Relaxed structures from a DFT study of GeH4 adsorbed on β-Si3N4(0001) with 6.0 NH2 and 6.0 NH per nm²

They can include metastable forms and reference structures, such as a clean host or a free molecule. Learned potentials proposed many of the starting structures, and made any amorphous part.

A slab (GeH49N69Si45), relaxed in r2SCAN+rVV10 with the first 60 atoms held:
164
Lattice="13.1581 0 0 -6.5791 11.3953 0 0 0 26" pbc="T T F"
H 10.907 0.976 5
H 6.859 1.361 5
H 1.971 1.461 5
H 4.328 4.775 5
H 0.28 5.159 5
H 8.55 5.26 5
H -2.251 8.573 5
H 6.859 8.957 5
H 1.971 9.058 5
H 4.546 1.866 5.36
H -0.657 2.727 5.36
H 9.268 3.005 5.359
H -2.033 5.664 5.36
H 5.922 6.525 5.36
H 2.689 6.803 5.359
H 4.546 9.463 5.36
H -0.657 10.323 5.36
H -3.89 10.602 5.359
N 8.772 0 6.197
Si 10.487 0.212 6.197
Si 7.731 1.379 6.197
Si 1.52 2.207 6.197
N -0.203 2.392 6.197
N 4.609 2.426 6.197
N 8.752 2.779 6.197
N 2.193 3.798 6.197
Si 3.908 4.011 6.197
Si 1.152 5.177 6.197
Si 8.099 6.006 6.197
N -1.97 6.225 6.197
N 6.376 6.191 6.197
N 2.173 6.577 6.197
N -4.386 7.597 6.197
Si -2.672 7.809 6.197
Si 7.731 8.975 6.197
Si 1.52 9.804 6.197
N -0.203 9.989 6.197
N 4.609 10.023 6.197
N -4.406 10.375 6.197
N 4.386 0 7.649
N 10.985 1.02 7.649
N 1.97 1.372 7.649
N 6.782 1.406 7.649
Si 5.059 1.591 7.649
Si -1.152 2.42 7.649
Si 9.251 3.586 7.649
N -2.193 3.799 7.649
N 4.406 4.818 7.649
N 0.203 5.205 7.649
N 8.549 5.171 7.649
Si -1.52 5.389 7.649
Si 5.427 6.218 7.649
Si 2.672 7.384 7.649
N 4.386 7.597 7.649
N -2.173 8.617 7.649
N 1.97 8.969 7.649
N 6.782 9.003 7.649
Si 5.059 9.188 7.649
Si -1.152 10.017 7.649
Si -3.908 11.183 7.649
N 8.772 0 9.131
Si 10.493 0.2 9.102
Si 7.738 1.39 9.102
Si 1.506 2.208 9.102
N -0.219 2.391 9.094
N 4.617 2.413 9.096
N 8.759 2.792 9.094
N 2.193 3.799 9.131
Si 3.914 3.999 9.103
Si 1.159 5.189 9.102
Si 8.084 6.007 9.102
N -1.962 6.212 9.094
N 6.36 6.19 9.095
N 2.181 6.591 9.095
N -4.386 7.597 9.131
Si -2.665 7.797 9.102
Si 7.738 8.988 9.103
Si 1.506 9.805 9.102
N -0.219 9.989 9.096
N 4.618 10.01 9.095
N -4.398 10.39 9.096
N 10.99 1.002 10.556
N 1.951 1.377 10.557
N 6.795 1.421 10.557
Si 5.075 1.587 10.558
Si -1.166 2.408 10.553
Si 9.246 3.603 10.554
N 10.964 3.798 10.642
N 4.411 4.8 10.557
N 0.216 5.22 10.555
N 8.53 5.175 10.556
Si -1.504 5.383 10.553
Si 5.416 6.207 10.557
Si 2.667 7.401 10.557
N 4.386 7.597 10.649
N -2.168 8.599 10.558
N 1.951 8.974 10.557
N 6.796 9.018 10.559
Si 5.076 9.184 10.558
Si -1.163 10.005 10.557
Si -3.912 11.199 10.558
N 4.386 0 10.651
N -0.162 2.426 11.934
N 4.559 2.451 11.94
N 8.757 2.726 11.936
N -2.021 6.243 11.934
N 6.421 6.219 11.939
N 2.174 6.526 11.939
N -0.158 10.017 11.94
N 4.563 10.049 11.939
N -4.403 10.322 11.942
Si 10.477 0.227 12.02
Si 7.727 1.365 12.018
Si 1.532 2.215 12.015
Si 3.896 4.026 12.021
Si 1.143 5.164 12.019
Si 8.116 6.007 12.02
Si -2.68 7.817 12.017
Si 7.725 8.959 12.023
Si 1.537 9.806 12.021
N 8.772 0.001 12.183
N 2.191 3.801 12.181
N -4.385 7.596 12.183
H 4.149 1.82 12.627
H 9.513 2.682 12.618
H -0.502 3.104 12.616
H -2.44 5.61 12.615
H 2.93 6.48 12.622
H 6.082 6.896 12.622
H 4.147 9.417 12.622
H -3.655 10.289 12.633
H -0.501 10.688 12.626
N 10.917 1.13 13.426
N 6.73 1.306 13.427
N 2.07 1.382 13.433
N 4.336 4.926 13.429
N 0.142 5.093 13.427
N 8.677 5.175 13.427
N -2.221 8.692 13.438
N 6.725 8.889 13.431
N 2.097 8.976 13.429
H 1.73 0.438 13.553
H 11.896 1.338 13.559
H 6.067 2.055 13.562
H 8.366 4.223 13.56
H 5.315 5.133 13.563
H -0.529 5.836 13.558
H 1.787 8.024 13.564
H -1.233 8.876 13.55
H 6.058 9.636 13.563
H 10.487 0.808 14.282
H 7.221 1.087 14.282
H 1.954 1.919 14.282
H 3.905 4.602 14.284
H 0.638 4.886 14.282
H 8.609 5.709 14.282
H -2.615 8.302 14.284
H 7.225 8.687 14.285
H 2.036 9.51 14.284
H 4.653 0.107 14.721
H -4.104 10.418 15.335
Ge -2.804 11.015 15.854
H -2.072 9.947 16.663
H 3.436 0.777 16.792

A slab (GeH49N69Si45), relaxed in r2SCAN+rVV10 with the first 60 atoms held:
164
Lattice="13.1581 0 0 -6.5791 11.3953 0 0 0 26" pbc="T T F"
H 10.907 0.976 5
H 6.859 1.361 5
H 1.971 1.461 5
H 4.328 4.775 5
H 0.28 5.159 5
H 8.55 5.26 5
H -2.251 8.573 5
H 6.859 8.957 5
H 1.971 9.058 5
H 4.546 1.866 5.36
H -0.657 2.727 5.36
H 9.268 3.005 5.359
H -2.033 5.664 5.36
H 5.922 6.525 5.36
H 2.689 6.803 5.359
H 4.546 9.463 5.36
H -0.657 10.323 5.36
H -3.89 10.602 5.359
N 8.772 0 6.197
Si 10.487 0.212 6.197
Si 7.731 1.379 6.197
Si 1.52 2.207 6.197
N -0.203 2.392 6.197
N 4.609 2.426 6.197
N 8.752 2.779 6.197
N 2.193 3.798 6.197
Si 3.908 4.011 6.197
Si 1.152 5.177 6.197
Si 8.099 6.006 6.197
N -1.97 6.225 6.197
N 6.376 6.191 6.197
N 2.173 6.577 6.197
N -4.386 7.597 6.197
Si -2.672 7.809 6.197
Si 7.731 8.975 6.197
Si 1.52 9.804 6.197
N -0.203 9.989 6.197
N 4.609 10.023 6.197
N -4.406 10.375 6.197
N 4.386 0 7.649
N 10.985 1.02 7.649
N 1.97 1.372 7.649
N 6.782 1.406 7.649
Si 5.059 1.591 7.649
Si -1.152 2.42 7.649
Si 9.251 3.586 7.649
N -2.193 3.799 7.649
N 4.406 4.818 7.649
N 0.203 5.205 7.649
N 8.549 5.171 7.649
Si -1.52 5.389 7.649
Si 5.427 6.218 7.649
Si 2.672 7.384 7.649
N 4.386 7.597 7.649
N -2.173 8.617 7.649
N 1.97 8.969 7.649
N 6.782 9.003 7.649
Si 5.059 9.188 7.649
Si -1.152 10.017 7.649
Si -3.908 11.183 7.649
N 8.772 0 9.131
Si 10.493 0.2 9.102
Si 7.738 1.39 9.102
Si 1.506 2.208 9.102
N -0.219 2.391 9.094
N 4.617 2.412 9.096
N 8.759 2.792 9.094
N 2.193 3.798 9.131
Si 3.914 3.999 9.103
Si 1.159 5.189 9.102
Si 8.085 6.007 9.102
N -1.962 6.212 9.094
N 6.36 6.19 9.095
N 2.181 6.591 9.095
N -4.386 7.597 9.131
Si -2.665 7.797 9.102
Si 7.738 8.988 9.103
Si 1.506 9.805 9.102
N -0.219 9.989 9.096
N 4.618 10.01 9.095
N -4.398 10.39 9.096
N 10.99 1.001 10.556
N 1.951 1.377 10.558
N 6.795 1.421 10.557
Si 5.075 1.587 10.557
Si -1.165 2.408 10.553
Si 9.246 3.603 10.554
N -2.194 3.798 10.643
N 4.412 4.8 10.558
N 0.216 5.219 10.556
N 8.53 5.175 10.556
Si -1.504 5.383 10.553
Si 5.416 6.207 10.557
Si 2.667 7.401 10.557
N 4.386 7.597 10.649
N -2.168 8.598 10.558
N 1.951 8.974 10.557
N 6.796 9.017 10.558
Si 5.076 9.184 10.557
Si -1.164 10.005 10.558
Si -3.912 11.199 10.558
N 4.386 0 10.651
N -0.161 2.425 11.935
N 4.559 2.45 11.939
N 8.758 2.725 11.936
N -2.021 6.243 11.934
N 6.421 6.219 11.939
N 2.175 6.525 11.939
N -0.159 10.018 11.94
N 4.562 10.048 11.939
N -4.403 10.322 11.941
Si 10.477 0.226 12.02
Si 7.727 1.365 12.018
Si 1.532 2.214 12.016
Si 3.897 4.025 12.021
Si 1.144 5.164 12.02
Si 8.115 6.007 12.02
Si -2.681 7.817 12.017
Si 7.725 8.959 12.022
Si 1.536 9.807 12.021
N 8.772 0 12.184
N 2.192 3.801 12.182
N -4.385 7.596 12.183
H 4.151 1.818 12.626
H 9.514 2.681 12.618
H -0.501 3.103 12.616
H -2.438 5.61 12.616
H 2.931 6.48 12.621
H 6.082 6.896 12.622
H 4.145 9.415 12.621
H -3.653 10.287 12.631
H -0.5 10.692 12.624
N 10.917 1.129 13.427
N 6.729 1.307 13.427
N 2.071 1.381 13.435
N 4.339 4.923 13.43
N 0.142 5.095 13.427
N 8.675 5.173 13.427
N -2.225 8.696 13.436
N 6.725 8.891 13.43
N 2.095 8.975 13.429
H 1.727 0.438 13.557
H 11.896 1.336 13.559
H 6.066 2.057 13.56
H 8.364 4.221 13.557
H 5.318 5.13 13.562
H -0.53 5.838 13.555
H 1.786 8.023 13.562
H -1.239 8.886 13.553
H 6.056 9.636 13.559
H 10.487 0.807 14.283
H 7.221 1.092 14.283
H 1.953 1.921 14.283
H 3.91 4.599 14.285
H 0.637 4.891 14.284
H 8.605 5.706 14.283
H -2.627 8.32 14.285
H 7.224 8.691 14.285
H 2.032 9.508 14.285
H 4.718 0.081 14.768
H -4.058 10.457 15.418
Ge -2.769 11.093 15.919
H 3.457 0.931 16.749
H -2.062 10.095 16.834

A slab (GeH49N69Si45), relaxed in r2SCAN+rVV10 with the first 60 atoms held:
164
Lattice="13.1581 0 0 -6.5791 11.3953 0 0 0 26" pbc="T T F"
H 10.907 0.976 5
H 6.859 1.361 5
H 1.971 1.461 5
H 4.328 4.775 5
H 0.28 5.159 5
H 8.55 5.26 5
H -2.251 8.573 5
H 6.859 8.957 5
H 1.971 9.058 5
H 4.546 1.866 5.36
H -0.657 2.727 5.36
H 9.268 3.005 5.359
H -2.033 5.664 5.36
H 5.922 6.525 5.36
H 2.689 6.803 5.359
H 4.546 9.463 5.36
H -0.657 10.323 5.36
H -3.89 10.602 5.359
N 8.772 0 6.197
Si 10.487 0.212 6.197
Si 7.731 1.379 6.197
Si 1.52 2.207 6.197
N -0.203 2.392 6.197
N 4.609 2.426 6.197
N 8.752 2.779 6.197
N 2.193 3.798 6.197
Si 3.908 4.011 6.197
Si 1.152 5.177 6.197
Si 8.099 6.006 6.197
N -1.97 6.225 6.197
N 6.376 6.191 6.197
N 2.173 6.577 6.197
N -4.386 7.597 6.197
Si -2.672 7.809 6.197
Si 7.731 8.975 6.197
Si 1.52 9.804 6.197
N -0.203 9.989 6.197
N 4.609 10.023 6.197
N -4.406 10.375 6.197
N 4.386 0 7.649
N 10.985 1.02 7.649
N 1.97 1.372 7.649
N 6.782 1.406 7.649
Si 5.059 1.591 7.649
Si -1.152 2.42 7.649
Si 9.251 3.586 7.649
N -2.193 3.799 7.649
N 4.406 4.818 7.649
N 0.203 5.205 7.649
N 8.549 5.171 7.649
Si -1.52 5.389 7.649
Si 5.427 6.218 7.649
Si 2.672 7.384 7.649
N 4.386 7.597 7.649
N -2.173 8.617 7.649
N 1.97 8.969 7.649
N 6.782 9.003 7.649
Si 5.059 9.188 7.649
Si -1.152 10.017 7.649
Si -3.908 11.183 7.649
N 8.772 0 9.131
Si 10.493 0.2 9.103
Si 7.738 1.39 9.102
Si 1.505 2.208 9.102
N -0.219 2.392 9.095
N 4.617 2.413 9.095
N 8.76 2.792 9.095
N 2.193 3.798 9.132
Si 3.914 3.998 9.102
Si 1.159 5.189 9.102
Si 8.085 6.006 9.103
N -1.962 6.211 9.095
N 6.36 6.19 9.096
N 2.181 6.59 9.095
N -4.386 7.597 9.132
Si -2.665 7.797 9.102
Si 7.738 8.987 9.102
Si 1.506 9.805 9.102
N -0.219 9.988 9.095
N 4.617 10.01 9.095
N -4.399 10.389 9.095
N 4.386 0 10.648
N 10.99 1.002 10.558
N 1.952 1.376 10.557
N 6.795 1.419 10.557
Si 5.075 1.586 10.556
Si -1.164 2.408 10.557
Si 9.246 3.602 10.557
N -2.193 3.799 10.649
N 4.411 4.801 10.557
N 0.216 5.218 10.558
N 8.53 5.175 10.558
Si -1.504 5.385 10.557
Si 5.415 6.206 10.557
Si 2.667 7.4 10.557
N 4.386 7.596 10.65
N -2.169 8.599 10.557
N 1.952 8.973 10.556
N 6.795 9.016 10.556
Si 5.075 9.183 10.557
Si -1.164 10.005 10.556
Si -3.912 11.199 10.556
N -0.158 2.42 11.939
N 4.562 2.451 11.938
N 8.754 2.724 11.939
N 6.42 6.22 11.94
N -2.018 6.25 11.939
N 2.175 6.522 11.939
N -0.158 10.017 11.938
N 4.561 10.048 11.939
N -4.404 10.321 11.937
Si 10.476 0.226 12.021
Si 7.724 1.362 12.021
Si 1.536 2.208 12.02
Si 3.897 4.023 12.019
Si 1.144 5.16 12.021
Si 8.115 6.008 12.021
Si -2.682 7.824 12.021
Si 7.724 8.96 12.018
Si 1.536 9.805 12.019
N 8.772 -0.001 12.185
N 2.193 3.797 12.185
N -4.387 7.597 12.185
H 4.145 1.818 12.62
H 9.509 2.681 12.622
H -0.498 3.096 12.622
H -2.433 5.618 12.622
H 2.931 6.48 12.622
H 6.079 6.894 12.624
H 4.146 9.414 12.622
H -3.647 10.275 12.619
H -0.496 10.696 12.62
N 10.918 1.121 13.431
N 6.723 1.292 13.428
N 2.096 1.374 13.428
N 4.341 4.923 13.428
N 0.145 5.093 13.43
N 8.673 5.176 13.43
N -2.242 8.726 13.428
N 6.721 8.898 13.427
N 2.097 8.972 13.425
H 1.785 0.422 13.557
H 11.899 1.326 13.564
H 6.056 2.038 13.563
H 8.363 4.224 13.563
H 5.322 5.124 13.558
H -0.523 5.839 13.563
H 1.785 8.02 13.56
H -1.262 8.932 13.561
H 6.064 9.656 13.551
H 10.49 0.793 14.286
H 7.218 1.077 14.283
H 2.028 1.906 14.284
H 3.915 4.593 14.283
H 0.64 4.881 14.284
H 8.609 5.71 14.285
H -2.674 8.406 14.284
H 7.222 8.703 14.282
H 2.039 9.506 14.28
H 4.302 7.157 15.204
H 3.642 9.344 16.21
Ge 4.511 8.104 16.372
H 5.969 8.533 16.456
H 4.138 7.422 17.683
